Relaxed structures from a DFT study of interstitial F at the 30° Shockley partial in Si (Fd-3m)

They can include metastable forms and reference structures, such as a clean host or a free molecule. Learned potentials proposed many of the starting structures, and made any amorphous part.

The defect in the perfect supercell (FSi576, charge -1), relaxed in r2SCAN:
577
Lattice="20.0042 -18.8602 0 20.0042 18.8602 0 0 0 15.3993" pbc="T T T"
Si 20.006 -16.501 0
Si 22.227 -15.715 -0.001
Si 15.559 -13.359 0
Si 22.226 -13.357 0.003
Si 17.781 -12.573 0
Si 11.114 -10.215 0
Si 17.782 -10.216 0
Si 24.444 -10.218 0.005
Si 13.336 -9.43 0
Si 20.004 -9.43 0
Si 26.659 -9.419 0.002
Si 13.337 -7.072 0
Si 20.005 -7.073 0
Si 26.673 -7.064 0.005
Si 8.891 -6.285 0
Si 15.559 -6.287 0
Si 22.228 -6.287 0
Si 8.891 -3.928 0
Si 15.559 -3.93 0
Si 22.227 -3.929 0
Si 28.892 -3.926 0.003
Si 35.565 -3.925 0
Si 4.444 -3.145 0
Si 11.114 -3.142 0
Si 17.782 -3.143 0
Si 24.45 -3.141 0
Si 31.117 -3.142 -0.001
Si 4.443 -0.789 0
Si 11.114 -0.785 -0.001
Si 17.781 -0.785 0
Si 24.449 -0.784 0
Si 31.117 -0.785 0
Si 37.787 -0.784 0
Si 0 0.002 0
Si 6.664 -0.002 0
Si 13.339 -0.003 0.004
Si 20.004 0.001 0
Si 26.672 0.002 0
Si 33.34 0.001 0
Si 13.336 2.352 0.005
Si 20.003 2.359 0
Si 26.672 2.359 0
Si 33.34 2.358 0
Si 8.885 3.132 0.011
Si 15.558 3.144 0.002
Si 22.226 3.145 0
Si 28.895 3.145 0
Si 35.563 3.144 0
Si 8.877 5.48 0.024
Si 15.564 5.503 0.006
Si 22.227 5.503 0
Si 28.895 5.502 0
Si 17.785 6.286 0.004
Si 24.45 6.288 0
Si 31.117 6.288 0
Si 17.78 8.644 -0.001
Si 24.45 8.646 0
Si 11.128 8.666 0.023
Si 13.344 9.441 0.011
Si 20.002 9.43 0
Si 26.672 9.431 0
Si 20.003 11.788 0
Si 26.672 11.789 0
Si 15.559 12.579 0
Si 22.225 12.573 0
Si 22.226 14.93 0
Si 17.782 15.72 0
Si 18.892 -15.716 1.925
Si 18.89 -13.359 1.926
Si 25.553 -13.356 1.926
Si 14.447 -12.573 1.924
Si 21.112 -12.574 1.926
Si 14.448 -10.216 1.925
Si 21.112 -10.216 1.927
Si 27.788 -10.218 1.917
Si 10.002 -9.429 1.925
Si 16.67 -9.431 1.925
Si 23.334 -9.431 1.927
Si 30.012 -9.419 1.935
Si 10.002 -7.072 1.925
Si 16.671 -7.073 1.924
Si 23.339 -7.072 1.925
Si 30.001 -7.064 1.926
Si 12.225 -6.286 1.925
Si 18.893 -6.287 1.925
Si 25.561 -6.28 1.927
Si 32.227 -6.286 1.924
Si 5.557 -3.929 1.925
Si 12.225 -3.929 1.925
Si 18.893 -3.929 1.925
Si 25.559 -3.924 1.927
Si 32.228 -3.929 1.925
Si 7.78 -3.142 1.925
Si 14.449 -3.146 1.926
Si 21.116 -3.143 1.925
Si 27.782 -3.138 1.926
Si 34.451 -3.142 1.925
Si 1.112 -0.785 1.925
Si 7.78 -0.785 1.924
Si 14.449 -0.789 1.927
Si 21.116 -0.785 1.925
Si 27.782 -0.782 1.926
Si 34.451 -0.785 1.925
Si 3.334 0.001 1.925
Si 10.005 -0.003 1.928
Si 16.671 0.001 1.926
Si 23.338 0.002 1.925
Si 30.006 0.002 1.925
Si 36.674 0.001 1.925
Si 3.334 2.359 1.925
Si 10.007 2.352 1.928
Si 16.67 2.358 1.925
Si 23.338 2.359 1.925
Si 30.006 2.359 1.925
Si 36.674 2.358 1.925
Si 5.556 3.145 1.924
Si 12.228 3.148 1.93
Si 18.893 3.144 1.926
Si 25.56 3.146 1.924
Si 32.228 3.144 1.925
Si 12.22 5.505 1.912
Si 18.897 5.502 1.927
Si 25.561 5.503 1.924
Si 32.228 5.502 1.925
Si 7.772 6.279 1.935
Si 14.444 6.282 1.93
Si 21.118 6.288 1.926
Si 27.784 6.288 1.924
Si 14.454 8.642 1.928
Si 21.116 8.646 1.924
Si 27.784 8.645 1.924
Si 16.674 9.429 1.928
Si 23.338 9.431 1.925
Si 16.669 11.788 1.924
Si 23.338 11.789 1.925
Si 18.892 12.574 1.925
Si 25.561 12.574 1.925
Si 18.893 14.932 1.925
Si 21.115 15.718 1.925
Si 20.004 -16.502 3.85
Si 22.226 -15.716 3.85
Si 15.556 -13.359 3.85
Si 17.778 -12.574 3.85
Si 11.113 -10.215 3.85
Si 24.451 -10.215 3.849
Si 13.336 -9.43 3.849
Si 26.677 -9.433 3.844
Si 13.337 -7.073 3.849
Si 26.672 -7.073 3.849
Si 8.891 -6.286 3.85
Si 15.56 -6.289 3.85
Si 22.227 -6.286 3.85
Si 8.892 -3.929 3.85
Si 15.56 -3.932 3.85
Si 35.562 -3.93 3.85
Si 4.446 -3.142 3.85
Si 17.782 -3.143 3.85
Si 31.117 -3.142 3.85
Si 4.447 -0.784 3.85
Si 17.782 -0.786 3.85
Si 31.117 -0.785 3.85
Si 37.786 -0.786 3.85
Si -0.001 0.001 3.85
Si 6.67 0.003 3.85
Si 20.005 0.001 3.85
Si 33.339 0.001 3.85
Si 6.67 2.361 3.849
Si 20.005 2.358 3.85
Si 26.671 2.361 3.85
Si 33.34 2.358 3.85
Si 8.894 3.145 3.849
Si 22.227 3.145 3.85
Si 28.894 3.145 3.85
Si 35.562 3.144 3.85
Si 15.562 5.503 3.85
Si 22.23 5.503 3.85
Si 28.895 5.502 3.85
Si 11.121 6.282 3.845
Si 24.451 6.289 3.85
Si 31.117 6.288 3.85
Si 24.451 8.646 3.849
Si 13.336 9.428 3.849
Si 26.673 9.431 3.85
Si 13.334 11.786 3.849
Si 20.005 11.789 3.85
Si 26.673 11.789 3.85
Si 15.557 12.573 3.85
Si 22.227 12.575 3.85
Si 22.228 14.932 3.85
Si 17.78 15.717 3.85
Si 22.223 -13.358 3.852
Si 24.445 -12.574 3.851
Si 17.78 -10.216 3.851
Si 20.002 -9.43 3.851
Si 20.004 -7.072 3.85
Si 28.894 -6.281 3.851
Si 22.227 -3.928 3.85
Si 28.892 -3.925 3.852
Si 11.115 -3.145 3.851
Si 24.448 -3.14 3.851
Si 11.116 -0.789 3.852
Si 24.448 -0.783 3.851
Si 13.339 -0.002 3.852
Si 26.671 0.005 3.85
Si 13.336 2.354 3.85
Si 15.558 3.145 3.851
Si 8.893 5.504 3.853
Si 17.785 6.286 3.852
Si 11.112 8.642 3.853
Si 17.786 8.645 3.852
Si 20.007 9.431 3.851
Si 18.892 -15.717 5.775
Si 18.889 -13.359 5.775
Si 25.561 -13.357 5.775
Si 14.445 -12.573 5.775
Si 21.11 -12.573 5.775
Si 14.446 -10.216 5.775
Si 21.116 -10.215 5.775
Si 27.783 -10.215 5.775
Si 10.002 -9.429 5.775
Si 16.668 -9.431 5.775
Si 23.34 -9.43 5.775
Si 10.003 -7.072 5.775
Si 16.671 -7.074 5.775
Si 23.338 -7.072 5.775
Si 30.004 -7.073 5.775
Si 12.226 -6.289 5.775
Si 18.893 -6.286 5.775
Si 25.562 -6.287 5.775
Si 32.228 -6.288 5.775
Si 5.558 -3.928 5.775
Si 12.227 -3.932 5.775
Si 18.893 -3.929 5.775
Si 25.56 -3.929 5.775
Si 32.227 -3.93 5.775
Si 7.78 -3.142 5.775
Si 14.45 -3.147 5.775
Si 21.115 -3.142 5.775
Si 27.781 -3.137 5.775
Si 34.45 -3.144 5.775
Si 1.112 -0.785 5.775
Si 7.781 -0.784 5.775
Si 14.45 -0.79 5.775
Si 21.116 -0.785 5.775
Si 27.782 -0.781 5.775
Si 34.451 -0.786 5.775
Si 3.335 0.002 5.775
Si 10.004 0.001 5.775
Si 16.671 0 5.775
Si 23.337 0.004 5.775
Si 30.005 0.002 5.775
Si 36.673 0 5.775
Si 3.335 2.36 5.775
Si 10.003 2.359 5.775
Si 16.67 2.358 5.775
Si 23.338 2.36 5.775
Si 30.005 2.359 5.775
Si 36.673 2.358 5.775
Si 5.558 3.145 5.775
Si 12.227 3.145 5.775
Si 18.893 3.144 5.775
Si 25.56 3.147 5.775
Si 32.228 3.144 5.775
Si 12.221 5.505 5.775
Si 18.898 5.502 5.775
Si 25.562 5.504 5.775
Si 32.228 5.502 5.775
Si 7.783 6.286 5.775
Si 14.448 6.285 5.775
Si 21.119 6.288 5.775
Si 27.785 6.288 5.775
Si 14.447 8.644 5.775
Si 21.12 8.645 5.775
Si 27.784 8.645 5.775
Si 10.004 9.428 5.775
Si 16.671 9.429 5.775
Si 23.341 9.432 5.775
Si 16.669 11.787 5.775
Si 23.339 11.789 5.775
Si 18.892 12.574 5.775
Si 25.562 12.575 5.775
Si 18.893 14.931 5.775
Si 21.115 15.718 5.775
Si 20.004 -16.502 7.699
Si 22.226 -15.716 7.7
Si 15.556 -13.359 7.699
Si 22.223 -13.358 7.698
Si 17.778 -12.574 7.7
Si 24.445 -12.574 7.698
Si 11.113 -10.215 7.7
Si 17.78 -10.216 7.699
Si 24.451 -10.215 7.7
Si 13.336 -9.43 7.7
Si 20.002 -9.43 7.698
Si 26.677 -9.432 7.705
Si 13.337 -7.073 7.7
Si 20.004 -7.072 7.699
Si 26.672 -7.073 7.7
Si 8.891 -6.286 7.7
Si 15.56 -6.289 7.7
Si 22.227 -6.286 7.7
Si 28.894 -6.281 7.698
Si 8.892 -3.929 7.7
Si 15.56 -3.932 7.7
Si 22.227 -3.928 7.699
Si 28.892 -3.925 7.698
Si 35.562 -3.93 7.7
Si 4.446 -3.142 7.7
Si 11.115 -3.145 7.698
Si 17.782 -3.143 7.7
Si 24.448 -3.14 7.698
Si 31.117 -3.142 7.7
Si 4.447 -0.784 7.7
Si 11.116 -0.789 7.698
Si 17.782 -0.786 7.7
Si 24.448 -0.783 7.699
Si 31.117 -0.785 7.699
Si 37.786 -0.786 7.7
Si -0.001 0.001 7.7
Si 6.67 0.003 7.7
Si 13.339 -0.002 7.697
Si 20.005 0.001 7.7
Si 26.671 0.005 7.699
Si 33.339 0.001 7.7
Si 6.67 2.361 7.701
Si 13.336 2.354 7.699
Si 20.005 2.358 7.7
Si 26.671 2.361 7.7
Si 33.34 2.358 7.7
Si 8.894 3.145 7.7
Si 15.558 3.145 7.699
Si 22.227 3.145 7.7
Si 28.894 3.145 7.7
Si 35.562 3.144 7.7
Si 8.893 5.504 7.696
Si 15.562 5.503 7.7
Si 22.23 5.503 7.7
Si 28.895 5.502 7.7
Si 11.121 6.282 7.705
Si 17.785 6.287 7.697
Si 24.451 6.289 7.7
Si 31.117 6.288 7.7
Si 11.112 8.642 7.696
Si 17.786 8.645 7.698
Si 24.451 8.646 7.7
Si 13.336 9.428 7.7
Si 20.007 9.431 7.698
Si 26.673 9.431 7.7
Si 13.334 11.787 7.701
Si 20.005 11.789 7.7
Si 26.673 11.789 7.7
Si 15.557 12.573 7.7
Si 22.227 12.575 7.7
Si 22.228 14.932 7.7
Si 17.78 15.717 7.7
Si 18.892 -15.716 9.625
Si 18.89 -13.359 9.623
Si 25.553 -13.356 9.623
Si 14.447 -12.573 9.625
Si 21.112 -12.574 9.624
Si 14.448 -10.216 9.625
Si 21.112 -10.216 9.622
Si 27.788 -10.218 9.632
Si 10.002 -9.429 9.625
Si 16.67 -9.431 9.625
Si 23.334 -9.431 9.623
Si 30.012 -9.419 9.615
Si 10.002 -7.072 9.625
Si 16.671 -7.073 9.625
Si 23.339 -7.072 9.624
Si 30.001 -7.064 9.623
Si 12.225 -6.286 9.625
Si 18.893 -6.287 9.625
Si 25.561 -6.28 9.623
Si 32.227 -6.286 9.626
Si 5.557 -3.929 9.624
Si 12.225 -3.929 9.625
Si 18.893 -3.929 9.625
Si 25.559 -3.924 9.622
Si 32.228 -3.929 9.625
Si 7.78 -3.142 9.624
Si 14.449 -3.146 9.623
Si 21.116 -3.143 9.625
Si 27.782 -3.138 9.623
Si 34.451 -3.142 9.625
Si 1.112 -0.785 9.624
Si 7.781 -0.785 9.625
Si 14.449 -0.789 9.622
Si 21.116 -0.785 9.625
Si 27.782 -0.782 9.623
Si 34.451 -0.785 9.624
Si 3.334 0.001 9.625
Si 10.005 -0.003 9.621
Si 16.671 0.001 9.624
Si 23.338 0.002 9.625
Si 30.006 0.002 9.625
Si 36.674 0.001 9.624
Si 3.334 2.359 9.625
Si 10.007 2.352 9.622
Si 16.67 2.358 9.624
Si 23.338 2.359 9.625
Si 30.006 2.359 9.624
Si 36.674 2.358 9.624
Si 5.556 3.145 9.626
Si 12.228 3.148 9.62
Si 18.893 3.144 9.624
Si 25.56 3.146 9.625
Si 32.228 3.144 9.625
Si 12.219 5.505 9.637
Si 18.897 5.502 9.623
Si 25.561 5.503 9.625
Si 32.228 5.502 9.625
Si 7.772 6.279 9.615
Si 14.444 6.283 9.62
Si 21.118 6.288 9.623
Si 27.784 6.288 9.625
Si 14.454 8.642 9.622
Si 21.116 8.646 9.625
Si 27.784 8.645 9.625
Si 16.674 9.429 9.621
Si 23.338 9.431 9.625
Si 16.669 11.788 9.625
Si 23.338 11.789 9.625
Si 18.892 12.574 9.624
Si 25.561 12.574 9.624
Si 18.893 14.932 9.624
Si 21.115 15.718 9.624
Si 20.006 -16.501 11.549
Si 15.559 -13.359 11.549
Si 22.226 -13.357 11.547
Si 17.781 -12.573 11.55
Si 11.114 -10.215 11.55
Si 17.782 -10.216 11.549
Si 24.444 -10.218 11.545
Si 13.336 -9.43 11.55
Si 20.004 -9.43 11.549
Si 26.659 -9.419 11.548
Si 13.337 -7.072 11.55
Si 20.005 -7.073 11.549
Si 26.673 -7.064 11.545
Si 8.891 -6.285 11.549
Si 15.559 -6.287 11.55
Si 22.228 -6.287 11.55
Si 8.891 -3.928 11.549
Si 15.559 -3.93 11.55
Si 22.227 -3.929 11.549
Si 28.892 -3.926 11.546
Si 35.565 -3.925 11.55
Si 4.444 -3.145 11.549
Si 11.114 -3.142 11.55
Si 17.782 -3.143 11.55
Si 24.45 -3.141 11.549
Si 4.443 -0.789 11.55
Si 17.781 -0.785 11.55
Si 24.449 -0.784 11.549
Si 31.117 -0.785 11.549
Si 37.787 -0.784 11.549
Si 0 0.002 11.549
Si 6.664 -0.002 11.55
Si 13.339 -0.003 11.546
Si 20.004 0.001 11.549
Si 26.672 0.002 11.55
Si 33.34 0.001 11.549
Si 13.336 2.352 11.544
Si 20.003 2.359 11.55
Si 26.672 2.359 11.55
Si 33.34 2.358 11.549
Si 8.885 3.132 11.538
Si 15.558 3.144 11.548
Si 22.226 3.145 11.55
Si 28.895 3.145 11.55
Si 35.563 3.144 11.549
Si 8.876 5.48 11.525
Si 15.564 5.503 11.544
Si 22.227 5.502 11.55
Si 28.895 5.502 11.55
Si 17.785 6.286 11.546
Si 24.45 6.288 11.55
Si 31.117 6.288 11.55
Si 24.45 8.646 11.55
Si 11.128 8.666 11.526
Si 13.344 9.441 11.539
Si 20.002 9.43 11.55
Si 26.672 9.431 11.55
Si 20.003 11.788 11.55
Si 26.672 11.789 11.549
Si 15.559 12.579 11.55
Si 22.225 12.573 11.549
Si 22.226 14.93 11.549
Si 17.782 15.72 11.549
Si 22.227 -15.715 11.55
Si 24.448 -12.577 11.556
Si 28.898 -6.28 11.555
Si 31.117 -3.142 11.55
Si 11.114 -0.785 11.55
Si 6.663 2.352 11.552
Si 11.103 6.294 11.568
Si 17.78 8.645 11.55
Si 13.339 11.795 11.552
Si 18.894 -15.715 13.474
Si 18.894 -13.358 13.474
Si 25.574 -13.354 13.474
Si 14.447 -12.573 13.474
Si 21.116 -12.573 13.474
Si 14.448 -10.216 13.474
Si 21.116 -10.215 13.474
Si 27.754 -10.193 13.475
Si 10.002 -9.429 13.474
Si 16.67 -9.43 13.474
Si 23.339 -9.431 13.474
Si 10.002 -7.072 13.474
Si 16.671 -7.073 13.474
Si 23.34 -7.073 13.474
Si 30.006 -7.08 13.474
Si 12.225 -6.286 13.474
Si 18.894 -6.287 13.474
Si 25.563 -6.285 13.474
Si 32.222 -6.281 13.474
Si 5.557 -3.928 13.474
Si 12.225 -3.929 13.474
Si 18.893 -3.929 13.474
Si 25.561 -3.928 13.474
Si 32.233 -3.926 13.474
Si 7.78 -3.141 13.474
Si 14.448 -3.143 13.474
Si 21.116 -3.143 13.474
Si 27.784 -3.142 13.474
Si 34.453 -3.138 13.474
Si 1.11 -0.787 13.474
Si 7.78 -0.784 13.474
Si 14.447 -0.786 13.474
Si 21.115 -0.785 13.474
Si 27.783 -0.785 13.474
Si 34.453 -0.783 13.474
Si 3.331 -0.002 13.474
Si 10.003 0.008 13.474
Si 16.67 0.002 13.474
Si 23.338 0.002 13.474
Si 30.006 0.001 13.474
Si 36.675 0.003 13.474
Si 3.335 2.355 13.474
Si 10.002 2.366 13.474
Si 16.668 2.359 13.474
Si 23.338 2.359 13.474
Si 30.006 2.358 13.474
Si 36.675 2.359 13.474
Si 5.551 3.149 13.474
Si 12.238 3.132 13.474
Si 18.891 3.145 13.474
Si 25.56 3.145 13.474
Si 32.228 3.144 13.474
Si 12.253 5.48 13.475
Si 18.893 5.502 13.474
Si 25.561 5.503 13.474
Si 32.229 5.501 13.474
Si 7.803 6.295 13.474
Si 14.461 6.278 13.475
Si 21.115 6.288 13.474
Si 27.784 6.288 13.474
F 9.997 7.082 13.475
Si 14.438 8.641 13.475
Si 21.115 8.645 13.474
Si 27.784 8.645 13.474
Si 10.002 9.412 13.474
Si 16.662 9.427 13.474
Si 23.338 9.431 13.474
Si 16.668 11.786 13.474
Si 23.338 11.788 13.474
Si 18.89 12.572 13.474
Si 25.561 12.575 13.474
Si 18.892 14.93 13.474
Si 21.114 15.716 13.474
Si 24.448 -12.577 15.393
Si 28.898 -6.28 15.394
Si 6.663 2.352 15.397
Si 11.104 6.294 15.381
Si 13.339 11.795 15.396
